Relaxed surfaces of NbCr2 (Fd-3m)

Miller indices refer to the conventional cell with roughly a = 7.0 Å. A slab's termination, or an adsorbate's site, needn't be the most stable one. Unless it was free, the lattice is the bulk crystal's, which may come from another functional.

A (311) slab with H added as an adsorbate (80 Cr, 1 H and 40 Nb atoms), relaxed in RPBE with the first 66 atoms held:
121
Lattice="9.8824 0 0 0 16.3881 0 0 0 25.3147" pbc="T T F"
Cr 3.706 3.423 6.404
Cr 8.647 3.423 6.404
Nb 1.235 6.934 6.992
Nb 6.176 6.934 6.992
Nb 3.706 15.482 7.057
Nb 8.647 15.482 7.057
Cr 3.706 5.436 7.179
Cr 8.647 5.436 7.179
Cr 0.24 9.581 7.219
Cr 2.23 9.581 7.219
Cr 5.181 9.581 7.219
Cr 7.172 9.581 7.219
Cr 2.479 1.524 7.304
Cr 4.932 1.524 7.304
Cr 7.421 1.524 7.304
Cr 9.874 1.524 7.304
Cr 1.235 13.899 7.394
Cr 6.176 13.899 7.394
Nb 1.235 4.052 7.532
Nb 6.176 4.052 7.532
Nb 3.706 12.412 7.595
Nb 8.647 12.412 7.595
Cr 3.706 7.681 8.121
Cr 8.647 7.681 8.121
Cr 1.235 16.163 8.246
Cr 6.176 16.163 8.246
Nb 1.235 11.541 8.93
Nb 6.176 11.541 8.93
Nb 3.706 3.341 9.143
Nb 8.647 3.341 9.143
Cr 3.706 9.998 9.133
Cr 8.647 9.998 9.133
Cr 0.004 5.924 9.318
Cr 2.467 5.924 9.318
Cr 4.945 5.924 9.318
Cr 7.408 5.924 9.318
Cr 0.013 14.225 9.296
Cr 2.458 14.225 9.296
Cr 4.954 14.225 9.296
Cr 7.399 14.225 9.296
Cr 1.235 1.907 9.453
Cr 6.176 1.907 9.453
Nb 1.235 8.506 9.521
Nb 6.176 8.506 9.521
Nb 3.706 0.409 9.684
Nb 8.647 0.409 9.684
Cr 3.706 12.296 10.267
Cr 8.647 12.296 10.267
Cr 1.235 4.103 10.404
Cr 6.176 4.103 10.404
Nb 3.706 7.804 11.077
Nb 8.647 7.804 11.077
Nb 1.235 16.027 11.223
Nb 6.176 16.027 11.223
Cr 2.473 10.415 11.267
Cr 4.939 10.415 11.267
Cr 7.414 10.415 11.267
Cr 9.88 10.415 11.267
Cr 1.235 6.332 11.407
Cr 6.176 6.332 11.407
Cr 3.706 14.526 11.407
Cr 8.647 14.526 11.407
Cr 2.473 2.248 11.547
Cr 4.939 2.248 11.547
Cr 7.414 2.248 11.547
Cr 9.88 2.248 11.547
Nb 1.236 13.026 11.591
Nb 6.176 13.03 11.591
Nb 3.708 4.864 11.742
Nb 8.648 4.86 11.749
Cr 1.234 8.562 12.413
Cr 6.176 8.565 12.411
Cr 8.647 0.364 12.54
Cr 3.698 0.37 12.55
Nb 3.708 12.267 13.127
Nb 8.646 12.264 13.126
Nb 1.238 4.161 13.309
Nb 6.186 4.156 13.343
Cr 1.234 10.767 13.36
Cr 6.175 10.765 13.359
Cr 0.009 6.742 13.513
Cr 2.466 6.742 13.512
Cr 4.935 6.762 13.482
Cr 7.42 6.754 13.489
Cr 0.017 14.848 13.529
Cr 2.461 14.849 13.523
Cr 4.951 14.845 13.536
Cr 7.401 14.843 13.533
Cr 3.722 2.685 13.654
Cr 8.634 2.664 13.679
Nb 3.702 9.338 13.67
Nb 8.643 9.334 13.671
Nb 1.24 1.139 13.871
Nb 6.157 1.127 13.887
Cr 1.238 12.905 14.563
Cr 6.179 12.902 14.57
Cr 3.707 4.973 14.71
Cr 8.661 4.985 14.721
Nb 8.64 0.317 15.217
Nb 3.694 0.344 15.266
Nb 1.23 8.633 15.289
Nb 6.17 8.613 15.284
Cr 7.419 3.106 15.439
Cr 1.208 15.182 15.425
Cr 6.163 15.223 15.401
Cr 7.412 11.149 15.51
Cr 2.479 11.162 15.505
Cr 4.93 11.155 15.509
Cr 9.871 11.163 15.503
Cr 4.737 3.009 15.554
Cr 3.682 7.262 15.635
Cr 8.654 7.252 15.638
Cr 0.245 3.077 15.652
Cr 2.226 3.082 15.685
Nb 3.703 13.603 15.746
Nb 8.651 13.588 15.745
Nb 1.248 5.679 15.848
Nb 6.154 5.77 15.791
Cr 3.714 9.243 16.414
Cr 8.623 9.244 16.411
H 3.578 2.011 16.577

A (311) slab with H added as an adsorbate (80 Cr, 1 H and 40 Nb atoms), relaxed in RPBE with the first 66 atoms held:
121
Lattice="9.8824 0 0 0 16.3881 0 0 0 25.3147" pbc="T T F"
Cr 3.706 3.423 6.404
Cr 8.647 3.423 6.404
Nb 1.235 6.934 6.992
Nb 6.176 6.934 6.992
Nb 3.706 15.482 7.057
Nb 8.647 15.482 7.057
Cr 3.706 5.436 7.179
Cr 8.647 5.436 7.179
Cr 0.24 9.581 7.219
Cr 2.23 9.581 7.219
Cr 5.181 9.581 7.219
Cr 7.172 9.581 7.219
Cr 2.479 1.524 7.304
Cr 4.932 1.524 7.304
Cr 7.421 1.524 7.304
Cr 9.874 1.524 7.304
Cr 1.235 13.899 7.394
Cr 6.176 13.899 7.394
Nb 1.235 4.052 7.532
Nb 6.176 4.052 7.532
Nb 3.706 12.412 7.595
Nb 8.647 12.412 7.595
Cr 3.706 7.681 8.121
Cr 8.647 7.681 8.121
Cr 1.235 16.163 8.246
Cr 6.176 16.163 8.246
Nb 1.235 11.541 8.93
Nb 6.176 11.541 8.93
Nb 3.706 3.341 9.143
Nb 8.647 3.341 9.143
Cr 3.706 9.998 9.133
Cr 8.647 9.998 9.133
Cr 0.004 5.924 9.318
Cr 2.467 5.924 9.318
Cr 4.945 5.924 9.318
Cr 7.408 5.924 9.318
Cr 0.013 14.225 9.296
Cr 2.458 14.225 9.296
Cr 4.954 14.225 9.296
Cr 7.399 14.225 9.296
Cr 1.235 1.907 9.453
Cr 6.176 1.907 9.453
Nb 1.235 8.506 9.521
Nb 6.176 8.506 9.521
Nb 3.706 0.409 9.684
Nb 8.647 0.409 9.684
Cr 3.706 12.296 10.267
Cr 8.647 12.296 10.267
Cr 1.235 4.103 10.404
Cr 6.176 4.103 10.404
Nb 3.706 7.804 11.077
Nb 8.647 7.804 11.077
Nb 1.235 16.027 11.223
Nb 6.176 16.027 11.223
Cr 2.473 10.415 11.267
Cr 4.939 10.415 11.267
Cr 7.414 10.415 11.267
Cr 9.88 10.415 11.267
Cr 1.235 6.332 11.407
Cr 6.176 6.332 11.407
Cr 3.706 14.526 11.407
Cr 8.647 14.526 11.407
Cr 2.473 2.248 11.547
Cr 4.939 2.248 11.547
Cr 7.414 2.248 11.547
Cr 9.88 2.248 11.547
Nb 1.233 13.02 11.583
Nb 6.176 13.033 11.6
Nb 3.712 4.858 11.745
Nb 8.642 4.86 11.742
Cr 1.234 8.565 12.411
Cr 6.174 8.566 12.41
Cr 3.698 0.364 12.536
Cr 8.656 0.37 12.546
Nb 3.707 12.273 13.136
Nb 8.644 12.265 13.131
Nb 1.239 4.163 13.304
Nb 6.176 4.139 13.364
Cr 1.235 10.771 13.363
Cr 6.177 10.765 13.367
Cr 0.008 6.739 13.508
Cr 2.462 6.744 13.512
Cr 4.928 6.753 13.487
Cr 7.415 6.751 13.483
Cr 0.032 14.846 13.487
Cr 2.448 14.848 13.49
Cr 4.946 14.847 13.551
Cr 7.417 14.85 13.555
Cr 3.712 2.658 13.674
Cr 8.644 2.664 13.668
Nb 3.702 9.34 13.668
Nb 8.641 9.331 13.667
Nb 1.238 1.126 13.873
Nb 6.176 1.115 13.899
Cr 1.239 12.938 14.556
Cr 6.186 12.909 14.604
Cr 3.695 4.984 14.715
Cr 8.656 4.969 14.71
Nb 3.644 0.271 15.247
Nb 8.725 0.299 15.263
Nb 1.226 8.636 15.286
Nb 6.165 8.603 15.283
Cr 6.173 15.241 15.396
Cr 4.849 3.099 15.471
Cr 7.519 3.061 15.477
Cr 7.424 11.127 15.517
Cr 2.459 11.182 15.5
Cr 4.931 11.165 15.505
Cr 9.847 11.171 15.493
Cr 3.681 7.28 15.644
Cr 8.655 7.251 15.626
Cr 1.272 15.176 15.579
Cr 0.283 3.065 15.668
Cr 2.196 3.072 15.664
Nb 8.722 13.647 15.733
Nb 1.232 5.708 15.84
Nb 6.173 5.789 15.797
Nb 3.649 13.639 15.756
Cr 3.713 9.248 16.406
Cr 8.608 9.237 16.414
H 9.581 15.346 16.6

A (311) slab with H added as an adsorbate (80 Cr, 1 H and 40 Nb atoms), relaxed in RPBE with the first 66 atoms held:
121
Lattice="9.8824 0 0 0 16.3881 0 0 0 25.3147" pbc="T T F"
Cr 3.706 3.423 6.404
Cr 8.647 3.423 6.404
Nb 1.235 6.934 6.992
Nb 6.176 6.934 6.992
Nb 3.706 15.482 7.057
Nb 8.647 15.482 7.057
Cr 3.706 5.436 7.179
Cr 8.647 5.436 7.179
Cr 0.24 9.581 7.219
Cr 2.23 9.581 7.219
Cr 5.181 9.581 7.219
Cr 7.172 9.581 7.219
Cr 2.479 1.524 7.304
Cr 4.932 1.524 7.304
Cr 7.421 1.524 7.304
Cr 9.874 1.524 7.304
Cr 1.235 13.899 7.394
Cr 6.176 13.899 7.394
Nb 1.235 4.052 7.532
Nb 6.176 4.052 7.532
Nb 3.706 12.412 7.595
Nb 8.647 12.412 7.595
Cr 3.706 7.681 8.121
Cr 8.647 7.681 8.121
Cr 1.235 16.163 8.246
Cr 6.176 16.163 8.246
Nb 1.235 11.541 8.93
Nb 6.176 11.541 8.93
Nb 3.706 3.341 9.143
Nb 8.647 3.341 9.143
Cr 3.706 9.998 9.133
Cr 8.647 9.998 9.133
Cr 0.004 5.924 9.318
Cr 2.467 5.924 9.318
Cr 4.945 5.924 9.318
Cr 7.408 5.924 9.318
Cr 0.013 14.225 9.296
Cr 2.458 14.225 9.296
Cr 4.954 14.225 9.296
Cr 7.399 14.225 9.296
Cr 1.235 1.907 9.453
Cr 6.176 1.907 9.453
Nb 1.235 8.506 9.521
Nb 6.176 8.506 9.521
Nb 3.706 0.409 9.684
Nb 8.647 0.409 9.684
Cr 3.706 12.296 10.267
Cr 8.647 12.296 10.267
Cr 1.235 4.103 10.404
Cr 6.176 4.103 10.404
Nb 3.706 7.804 11.077
Nb 8.647 7.804 11.077
Nb 1.235 16.027 11.223
Nb 6.176 16.027 11.223
Cr 2.473 10.415 11.267
Cr 4.939 10.415 11.267
Cr 7.414 10.415 11.267
Cr 9.88 10.415 11.267
Cr 1.235 6.332 11.407
Cr 6.176 6.332 11.407
Cr 3.706 14.526 11.407
Cr 8.647 14.526 11.407
Cr 2.473 2.248 11.547
Cr 4.939 2.248 11.547
Cr 7.414 2.248 11.547
Cr 9.88 2.248 11.547
Nb 1.237 13.025 11.592
Nb 6.175 13.03 11.595
Nb 3.712 4.86 11.745
Nb 8.644 4.86 11.744
Cr 1.239 8.566 12.411
Cr 6.172 8.569 12.409
Cr 3.701 0.37 12.537
Cr 8.651 0.366 12.537
Nb 3.707 12.263 13.138
Nb 8.647 12.264 13.128
Nb 1.238 4.165 13.307
Nb 6.18 4.15 13.357
Cr 1.237 10.767 13.364
Cr 6.176 10.767 13.363
Cr 0.013 6.749 13.501
Cr 2.469 6.745 13.518
Cr 4.926 6.759 13.493
Cr 7.411 6.762 13.479
Cr 0.014 14.845 13.519
Cr 7.403 14.842 13.533
Cr 2.452 14.857 13.516
Cr 4.954 14.856 13.53
Cr 3.711 2.669 13.667
Cr 8.641 2.669 13.67
Nb 3.705 9.346 13.684
Nb 8.645 9.337 13.664
Nb 1.233 1.138 13.875
Nb 6.178 1.13 13.885
Cr 1.236 12.912 14.568
Cr 6.179 12.912 14.573
Cr 3.703 4.978 14.712
Cr 8.66 4.984 14.707
Nb 3.699 0.342 15.236
Nb 8.648 0.312 15.225
Nb 1.228 8.638 15.289
Nb 6.175 8.617 15.284
Cr 1.25 15.197 15.423
Cr 6.16 15.236 15.403
Cr 4.826 3.121 15.485
Cr 7.512 3.107 15.475
Cr 7.417 11.139 15.513
Cr 4.974 11.161 15.545
Cr 9.877 11.151 15.51
Cr 8.658 7.243 15.613
Cr 2.442 11.162 15.55
Cr 0.274 3.072 15.665
Cr 2.194 3.074 15.672
Cr 3.688 7.291 15.665
Nb 3.702 13.646 15.716
Nb 8.655 13.599 15.743
Nb 1.226 5.703 15.842
Nb 6.187 5.787 15.798
Cr 3.71 9.166 16.42
Cr 8.622 9.271 16.407
H 3.713 11.85 16.711

A (311) slab (80 Cr and 40 Nb atoms), relaxed in RPBE with the first 66 atoms held:
120
Lattice="9.8824 0 0 0 16.3881 0 0 0 25.3147" pbc="T T F"
Cr 3.706 3.423 6.404
Cr 8.647 3.423 6.404
Nb 1.235 6.934 6.992
Nb 6.176 6.934 6.992
Nb 3.706 15.482 7.057
Nb 8.647 15.482 7.057
Cr 3.706 5.436 7.179
Cr 8.647 5.436 7.179
Cr 0.24 9.581 7.219
Cr 2.23 9.581 7.219
Cr 5.181 9.581 7.219
Cr 7.172 9.581 7.219
Cr 2.479 1.524 7.304
Cr 4.932 1.524 7.304
Cr 7.421 1.524 7.304
Cr 9.874 1.524 7.304
Cr 1.235 13.899 7.394
Cr 6.176 13.899 7.394
Nb 1.235 4.052 7.532
Nb 6.176 4.052 7.532
Nb 3.706 12.412 7.595
Nb 8.647 12.412 7.595
Cr 3.706 7.681 8.121
Cr 8.647 7.681 8.121
Cr 1.235 16.163 8.246
Cr 6.176 16.163 8.246
Nb 1.235 11.541 8.93
Nb 6.176 11.541 8.93
Nb 3.706 3.341 9.143
Nb 8.647 3.341 9.143
Cr 3.706 9.998 9.133
Cr 8.647 9.998 9.133
Cr 0.004 5.924 9.318
Cr 2.467 5.924 9.318
Cr 4.945 5.924 9.318
Cr 7.408 5.924 9.318
Cr 0.013 14.225 9.296
Cr 2.458 14.225 9.296
Cr 4.954 14.225 9.296
Cr 7.399 14.225 9.296
Cr 1.235 1.907 9.453
Cr 6.176 1.907 9.453
Nb 1.235 8.506 9.521
Nb 6.176 8.506 9.521
Nb 3.706 0.409 9.684
Nb 8.647 0.409 9.684
Cr 3.706 12.296 10.267
Cr 8.647 12.296 10.267
Cr 1.235 4.103 10.404
Cr 6.176 4.103 10.404
Nb 3.706 7.804 11.077
Nb 8.647 7.804 11.077
Nb 1.235 16.027 11.223
Nb 6.176 16.027 11.223
Cr 2.473 10.415 11.267
Cr 4.939 10.415 11.267
Cr 7.414 10.415 11.267
Cr 9.88 10.415 11.267
Cr 1.235 6.332 11.407
Cr 6.176 6.332 11.407
Cr 3.706 14.526 11.407
Cr 8.647 14.526 11.407
Cr 2.473 2.248 11.547
Cr 4.939 2.248 11.547
Cr 7.414 2.248 11.547
Cr 9.88 2.248 11.547
Nb 1.235 13.025 11.59
Nb 6.177 13.031 11.592
Nb 3.711 4.86 11.745
Nb 8.642 4.86 11.745
Cr 1.235 8.564 12.413
Cr 6.177 8.566 12.41
Cr 3.701 0.367 12.537
Cr 8.652 0.366 12.537
Nb 3.708 12.265 13.126
Nb 8.647 12.265 13.126
Nb 1.235 4.164 13.308
Nb 6.177 4.149 13.362
Cr 1.237 10.767 13.36
Cr 6.177 10.767 13.36
Cr 0.008 6.747 13.512
Cr 2.463 6.747 13.511
Cr 4.936 6.76 13.488
Cr 7.42 6.76 13.488
Cr 0.017 14.845 13.52
Cr 2.457 14.845 13.521
Cr 4.951 14.843 13.533
Cr 7.404 14.843 13.534
Cr 3.713 2.668 13.673
Cr 8.642 2.666 13.671
Nb 3.707 9.339 13.671
Nb 8.646 9.339 13.67
Nb 1.237 1.135 13.876
Nb 6.177 1.125 13.885
Cr 1.237 12.906 14.562
Cr 6.179 12.906 14.567
Cr 3.696 4.987 14.712
Cr 8.658 4.986 14.712
Nb 3.705 0.309 15.227
Nb 8.651 0.311 15.224
Nb 1.234 8.641 15.292
Nb 6.178 8.621 15.288
Cr 1.236 15.183 15.428
Cr 6.178 15.219 15.406
Cr 4.839 3.109 15.478
Cr 7.514 3.119 15.477
Cr 2.481 11.164 15.508
Cr 4.939 11.159 15.511
Cr 7.421 11.157 15.509
Cr 9.873 11.165 15.505
Cr 3.689 7.273 15.636
Cr 8.666 7.277 15.64
Cr 0.278 3.076 15.666
Cr 2.193 3.072 15.671
Nb 3.702 13.594 15.746
Nb 8.656 13.597 15.747
Nb 1.236 5.711 15.844
Nb 6.178 5.802 15.801
Cr 3.726 9.258 16.412
Cr 8.63 9.25 16.42

A (110) slab (16 Cr and 8 Nb atoms), relaxed in RPBE with the first 12 atoms held:
24
Lattice="4.9412 0 0 0 6.9879 0 0 0 23.4271" pbc="T T F"
Cr 3.706 1.791 6.413
Cr 1.235 5.197 6.413
Cr 0 0 7.325
Cr 2.471 0 7.325
Nb 1.235 2.59 7.436
Nb 3.706 4.398 7.436
Cr 3.706 1.747 8.611
Cr 1.235 5.241 8.611
Nb 1.235 0.873 9.846
Cr 0 3.494 9.846
Cr 2.471 3.494 9.846
Nb 3.706 6.114 9.846
Cr 3.706 1.735 11.055
Cr 1.235 5.253 11.055
Cr 0 0 12.318
Cr 2.471 0 12.318
Nb 1.235 2.625 12.311
Nb 3.706 4.363 12.311
Cr 3.706 1.758 13.632
Cr 1.235 5.23 13.632
Nb 1.235 0.855 14.677
Cr 0 3.494 14.681
Cr 2.471 3.494 14.681
Nb 3.706 6.133 14.677

A (110) slab (16 Cr and 8 Nb atoms), relaxed in RPBE with the first 12 atoms held:
24
Lattice="4.9412 0 0 0 6.9879 0 0 0 23.4271" pbc="T T F"
Nb 1.235 0.853 6.248
Cr 0 3.494 6.237
Cr 2.471 3.494 6.237
Nb 3.706 6.135 6.248
Cr 3.706 1.762 7.284
Cr 1.235 5.226 7.284
Cr 0 0 8.611
Cr 2.471 0 8.611
Nb 1.235 2.62 8.611
Nb 3.706 4.367 8.611
Cr 3.706 1.747 9.846
Cr 1.235 5.241 9.846
Cr 0 3.494 11.04
Cr 2.471 3.494 11.04
Nb 1.235 0.874 11.082
Nb 3.706 6.114 11.082
Cr 3.706 1.748 12.336
Cr 1.235 5.24 12.336
Nb 1.235 2.59 13.473
Nb 3.706 4.398 13.473
Cr 0 0 13.611
Cr 2.471 0 13.611
Cr 3.706 1.803 14.512
Cr 1.235 5.185 14.512

A (110) slab with H added as an adsorbate (32 Cr, 1 H and 16 Nb atoms), relaxed in RPBE with the first 24 atoms held:
49
Lattice="4.9412 6.9879 0 -4.9412 6.9879 0 0 0 23.4271" pbc="T T F"
Cr -1.235 1.791 6.413
Cr 1.235 5.197 6.413
Cr -1.235 8.779 6.413
Cr 1.235 12.185 6.413
Cr 0 0 7.325
Cr -2.471 6.988 7.325
Cr 0 6.988 7.325
Cr 2.471 6.988 7.325
Nb 1.235 2.59 7.436
Nb -1.235 4.398 7.436
Nb 1.235 9.578 7.436
Nb -1.235 11.386 7.436
Cr -1.235 1.747 8.611
Cr -3.706 5.241 8.611
Cr 1.235 5.241 8.611
Cr -1.235 8.735 8.611
Cr -2.471 3.494 9.846
Cr 0 3.494 9.846
Cr 2.471 3.494 9.846
Nb -1.235 6.114 9.846
Nb 3.706 6.114 9.846
Nb -3.706 7.861 9.846
Nb 1.235 7.861 9.846
Cr 0 10.482 9.846
Cr -3.706 5.25 11.076
Cr 1.235 5.256 11.057
Cr -1.238 8.727 11.058
Cr 3.709 8.727 11.058
Nb 1.235 2.627 12.323
Nb -1.226 4.361 12.314
Cr -4.934 6.978 12.334
Cr -2.477 6.978 12.334
Cr -0.009 6.99 12.295
Cr 2.479 6.99 12.295
Nb 1.235 9.619 12.304
Nb -1.245 11.349 12.314
Cr 1.235 5.253 13.63
Cr -1.225 8.737 13.628
Cr 3.696 8.737 13.628
Cr 1.235 12.137 13.674
Cr -2.343 3.545 14.626
Nb 1.235 7.874 14.641
Cr -0.127 10.533 14.626
Nb -1.192 6.132 14.669
Nb 3.663 6.132 14.669
Nb -3.706 7.848 14.692
Cr 0.116 3.492 14.778
Cr 2.355 3.492 14.778
H 1.235 2.617 15.927

A (110) slab with H added as an adsorbate (32 Cr, 1 H and 16 Nb atoms), relaxed in RPBE with the first 24 atoms held:
49
Lattice="4.9412 6.9879 0 -4.9412 6.9879 0 0 0 23.4271" pbc="T T F"
Cr -1.235 1.791 6.413
Cr 1.235 5.197 6.413
Cr -1.235 8.779 6.413
Cr 1.235 12.185 6.413
Cr 0 0 7.325
Cr -2.471 6.988 7.325
Cr 0 6.988 7.325
Cr 2.471 6.988 7.325
Nb 1.235 2.59 7.436
Nb -1.235 4.398 7.436
Nb 1.235 9.578 7.436
Nb -1.235 11.386 7.436
Cr -1.235 1.747 8.611
Cr -3.706 5.241 8.611
Cr 1.235 5.241 8.611
Cr -1.235 8.735 8.611
Cr -2.471 3.494 9.846
Cr 0 3.494 9.846
Cr 2.471 3.494 9.846
Nb -1.235 6.114 9.846
Nb 3.706 6.114 9.846
Nb -3.706 7.861 9.846
Nb 1.235 7.861 9.846
Cr 0 10.482 9.846
Cr -3.713 5.256 11.049
Cr 3.713 8.72 11.049
Cr 1.235 5.248 11.067
Cr -1.235 8.728 11.067
Cr 0 0 12.299
Nb 1.218 2.634 12.325
Nb -1.251 4.378 12.313
Cr -2.463 7.021 12.324
Cr 0 6.988 12.332
Cr 2.463 6.955 12.324
Nb 1.251 9.598 12.313
Nb -1.218 11.342 12.325
Cr 1.21 5.171 13.641
Cr -3.696 5.28 13.591
Cr 3.696 8.696 13.591
Cr -1.21 8.805 13.641
Cr 2.471 3.494 14.574
Cr -2.471 3.494 14.724
Cr -0.218 3.645 14.687
Nb 3.848 6.095 14.735
Nb -1.304 6.208 14.679
Nb 1.304 7.767 14.679
Nb -3.848 7.881 14.735
Cr 0.218 10.33 14.687
H 0 0 16.09

A (110) slab with H added as an adsorbate (32 Cr, 1 H and 16 Nb atoms), relaxed in RPBE with the first 24 atoms held:
49
Lattice="4.9412 6.9879 0 -4.9412 6.9879 0 0 0 23.4271" pbc="T T F"
Cr -2.471 3.494 6.237
Cr 0 3.494 6.237
Cr 2.471 3.494 6.237
Nb -1.235 6.135 6.248
Nb 3.706 6.135 6.248
Nb -3.706 7.841 6.248
Nb 1.235 7.841 6.248
Cr 0 10.482 6.237
Cr -1.235 1.762 7.284
Cr 1.235 5.226 7.284
Cr -1.235 8.75 7.284
Cr 1.235 12.214 7.284
Cr 0 0 8.611
Nb 1.235 2.62 8.611
Nb -1.235 4.367 8.611
Cr -2.471 6.988 8.611
Cr 0 6.988 8.611
Cr 2.471 6.988 8.611
Nb 1.235 9.608 8.611
Nb -1.235 11.355 8.611
Cr -1.235 1.747 9.846
Cr -3.706 5.241 9.846
Cr 1.235 5.241 9.846
Cr -1.235 8.735 9.846
Cr -2.475 3.505 11.047
Cr 0 3.494 11.028
Cr -2.467 10.471 11.047
Cr 0 10.482 11.043
Nb -1.237 6.115 11.076
Nb 3.706 6.108 11.078
Nb -3.704 7.86 11.076
Nb 1.235 7.868 11.078
Cr 1.246 5.236 12.329
Cr 3.695 8.74 12.329
Cr -1.235 8.738 12.358
Cr 1.235 12.226 12.358
Nb 1.226 2.588 13.457
Nb -1.226 4.4 13.457
Nb 1.236 9.597 13.477
Nb -1.236 11.367 13.477
Cr -2.471 6.988 13.642
Cr 0.037 7.001 13.558
Cr 2.471 6.988 13.622
Cr 4.904 6.974 13.558
Cr 1.305 5.17 14.502
Cr 3.636 8.806 14.502
Cr -3.627 5.292 14.563
Cr -1.314 8.684 14.563
H -2.471 6.988 15.327

A (110) slab (32 Cr and 16 Nb atoms), relaxed in RPBE with the first 24 atoms held:
48
Lattice="4.9412 6.9879 0 -4.9412 6.9879 0 0 0 23.4271" pbc="T T F"
Cr -1.235 1.791 6.413
Cr 1.235 5.197 6.413
Cr -1.235 8.779 6.413
Cr 1.235 12.185 6.413
Cr 0 0 7.325
Cr -2.471 6.988 7.325
Cr 0 6.988 7.325
Cr 2.471 6.988 7.325
Nb 1.235 2.59 7.436
Nb -1.235 4.398 7.436
Nb 1.235 9.578 7.436
Nb -1.235 11.386 7.436
Cr -1.235 1.747 8.611
Cr -3.706 5.241 8.611
Cr 1.235 5.241 8.611
Cr -1.235 8.735 8.611
Cr -2.471 3.494 9.846
Cr 0 3.494 9.846
Cr 2.471 3.494 9.846
Nb -1.235 6.114 9.846
Nb 3.706 6.114 9.846
Nb -3.706 7.861 9.846
Nb 1.235 7.861 9.846
Cr 0 10.482 9.846
Cr 1.235 5.256 11.046
Cr -3.706 5.252 11.077
Cr -1.231 8.73 11.063
Cr 3.702 8.73 11.063
Nb 1.235 2.624 12.302
Nb -1.217 4.368 12.336
Cr -4.932 6.989 12.337
Cr -2.48 6.989 12.337
Cr -0.013 7.018 12.279
Cr 2.484 7.018 12.279
Nb 1.235 9.627 12.305
Nb -1.254 11.356 12.336
Cr 1.235 5.362 13.601
Cr -1.233 1.765 13.655
Cr -1.238 8.753 13.655
Cr 1.235 12.149 13.66
Cr -2.356 3.565 14.601
Nb 1.235 7.899 14.641
Cr -0.115 10.553 14.601
Nb -1.189 6.151 14.673
Nb 3.66 6.151 14.673
Nb -3.706 7.809 14.695
Cr 0.261 3.444 14.783
Cr 2.209 3.444 14.783

A (110) slab with N added as an adsorbate (32 Cr, 1 N and 16 Nb atoms), relaxed in RPBE with the first 24 atoms held:
49
Lattice="4.9412 6.9879 0 -4.9412 6.9879 0 0 0 23.4271" pbc="T T F"
Cr -1.235 1.791 6.413
Cr 1.235 5.197 6.413
Cr -1.235 8.779 6.413
Cr 1.235 12.185 6.413
Cr 0 0 7.325
Cr -2.471 6.988 7.325
Cr 0 6.988 7.325
Cr 2.471 6.988 7.325
Nb 1.235 2.59 7.436
Nb -1.235 4.398 7.436
Nb 1.235 9.578 7.436
Nb -1.235 11.386 7.436
Cr -1.235 1.747 8.611
Cr -3.706 5.241 8.611
Cr 1.235 5.241 8.611
Cr -1.235 8.735 8.611
Cr -2.471 3.494 9.846
Cr 0 3.494 9.846
Cr 2.471 3.494 9.846
Nb -1.235 6.114 9.846
Nb 3.706 6.114 9.846
Nb -3.706 7.861 9.846
Nb 1.235 7.861 9.846
Cr 0 10.482 9.846
Cr -1.225 1.739 11.056
Cr -3.706 5.257 11.068
Cr 1.235 5.255 11.062
Cr -1.245 8.726 11.056
Cr -0.001 0.006 12.334
Nb 1.235 2.645 12.335
Nb -1.261 4.365 12.312
Cr -2.47 6.994 12.334
Cr -0.005 6.973 12.291
Cr 2.476 6.973 12.291
Nb 1.235 9.602 12.307
Nb -1.21 11.353 12.312
Cr 1.235 5.224 13.616
Cr -1.196 8.727 13.601
Cr 3.666 8.727 13.601
Cr -3.706 5.243 13.665
Nb 1.235 7.723 14.647
Nb -1.313 6.133 14.679
Nb 3.783 6.133 14.679
Cr -0.05 10.383 14.654
Cr 2.52 10.383 14.654
Cr -0.093 3.638 14.795
Cr 2.563 3.638 14.795
Nb -3.706 8.044 14.752
N 1.235 2.8 15.759

A (110) slab with N added as an adsorbate (32 Cr, 1 N and 16 Nb atoms), relaxed in RPBE with the first 24 atoms held:
49
Lattice="4.9412 6.9879 0 -4.9412 6.9879 0 0 0 23.4271" pbc="T T F"
Cr -2.471 3.494 6.237
Cr 0 3.494 6.237
Cr 2.471 3.494 6.237
Nb -1.235 6.135 6.248
Nb 3.706 6.135 6.248
Nb -3.706 7.841 6.248
Nb 1.235 7.841 6.248
Cr 0 10.482 6.237
Cr -1.235 1.762 7.284
Cr 1.235 5.226 7.284
Cr -1.235 8.75 7.284
Cr 1.235 12.214 7.284
Cr 0 0 8.611
Nb 1.235 2.62 8.611
Nb -1.235 4.367 8.611
Cr -2.471 6.988 8.611
Cr 0 6.988 8.611
Cr 2.471 6.988 8.611
Nb 1.235 9.608 8.611
Nb -1.235 11.355 8.611
Cr -1.235 1.747 9.846
Cr -3.706 5.241 9.846
Cr 1.235 5.241 9.846
Cr -1.235 8.735 9.846
Cr -2.47 3.494 11.051
Cr -0.004 3.49 11.053
Cr 2.47 3.494 11.064
Nb -1.232 6.12 11.068
Nb 3.706 6.119 11.062
Nb -3.706 7.858 11.061
Nb 1.231 7.856 11.067
Cr 0.003 10.486 11.053
Cr 1.244 5.223 12.348
Cr -3.684 5.254 12.336
Cr 3.683 8.724 12.335
Cr -1.245 8.754 12.347
Nb 1.203 2.539 13.518
Nb -1.211 4.392 13.477
Nb 1.211 9.586 13.475
Nb -1.203 11.437 13.519
Cr -2.385 7.026 13.604
Cr -0.001 6.991 13.582
Cr 2.383 6.952 13.605
Cr 4.94 6.988 13.565
Cr -3.59 5.243 14.5
Cr 3.588 8.734 14.5
Cr 1.347 4.971 14.609
Cr -1.345 9.008 14.612
N 2.47 3.493 14.975
